Relaxed crystal structures

P (C2/m), relaxed in r2SCAN+D4:
{"group": "C2/m", "cell": {"a": 9.255, "b": 8.304, "c": 5.445, "beta": 90.32}, "sites": [["P", "4i", 0.149, 0, 0.2568], ["P", "4i", 0.283, 0, 0.9267], ["P", "8j", 0.1457, 0.3682, 0.7455]]}

P4O7Se (P-1), relaxed in r2SCAN+D4:
{"group": "P-1", "cell": {"a": 6.726, "b": 7.173, "c": 8.213, "alpha": 93.58, "beta": 104.93, "gamma": 94.63}, "sites": [["P", "2i", 0.1286, 0.2739, 0.267], ["P", "2i", 0.2049, 0.0219, 0.8604], ["P", "2i", 0.2369, 0.7536, 0.6034], ["P", "2i", 0.279, 0.6444, 0.945], ["O", "2i", -0.0068, 0.7093, 0.5779], ["O", "2i", 0.0324, 0.0513, 0.1916], ["O", "2i", 0.0269, 0.6167, 0.8737], ["O", "2i", 0.2537, 0.2186, 0.9224], ["O", "2i", 0.2765, 0.9674, 0.6933], ["O", "2i", 0.3086, 0.879, 0.9874], ["O", "2i", 0.3372, 0.6374, 0.7588], ["Se", "2i", 0.345, 0.7202, 0.3958]]}

P4Se5 (Pna21), relaxed in r2SCAN+D4:
{"group": "Pna2_1", "cell": {"a": 12.926, "b": 6.678, "c": 11.254}, "sites": [["P", "4a", 0.059, 0.0097, 0], ["P", "4a", 0.0985, 0.1011, 0.1856], ["P", "4a", 0.1087, 0.6965, 0.0527], ["P", "4a", 0.1772, 0.5385, 0.5192], ["Se", "4a", 0.0127, 0.3216, 0.2784], ["Se", "4a", 0.0685, 0.7822, 0.2467], ["Se", "4a", 0.1897, 0.1384, 0.897], ["Se", "4a", 0.216, 0.2074, 0.5325], ["Se", "4a", 0.2305, 0.6733, 0.6947]]}

P4Se5 (Pna21), relaxed in r2SCAN+D4:
{"group": "Pna2_1", "cell": {"a": 13.925, "b": 6.355, "c": 11.754}, "sites": [["P", "4a", 0.041, 0.0561, 0.9963], ["P", "4a", 0.0928, 0.7332, 0.0553], ["P", "4a", 0.2922, 0.0821, 0.0344], ["P", "4a", 0.1138, 0.0935, 0.2845], ["Se", "4a", 0.1734, 0.2081, 0.9213], ["Se", "4a", 0.0052, 0.2262, 0.1608], ["Se", "4a", 0.2533, 0.7373, 1.0204], ["Se", "4a", 0.0824, 0.7483, 0.2477], ["Se", "4a", 0.2625, 0.181, 0.2176]]}

P2Br4 (P-1), relaxed in r2SCAN+D4:
{"group": "P-1", "cell": {"a": 4.417, "b": 6.806, "c": 6.783, "alpha": 81.58, "beta": 78.68, "gamma": 72.25}, "sites": [["P", "2i", 0.1079, 0.4611, 0.143], ["Br", "2i", 0.0272, 0.836, 0.7726], ["Br", "2i", 0.2994, 0.3104, 0.6837]]}

P4S9 (P21/m), no spin, relaxed in r2SCAN+D4:
{"group": "P2_1/m", "cell": {"a": 6.774, "b": 13.216, "c": 8.12, "beta": 100.99}, "sites": [["P", "2e", 0.1546, 0.25, 0.3236], ["P", "2e", 0.6645, 0.25, 0.4941], ["P", "4f", 0.3318, 0.1193, 0.6913], ["S", "2e", 0.2863, 0.25, 0.8273], ["S", "4f", 0.1214, 0.1192, 0.4643], ["S", "2e", 0.4449, 0.25, 0.2709], ["S", "2e", 0.9499, 0.25, 0.1248], ["S", "4f", 0.2846, 0.0028, 0.8179], ["S", "4f", 0.3782, 0.6207, 0.362]]}
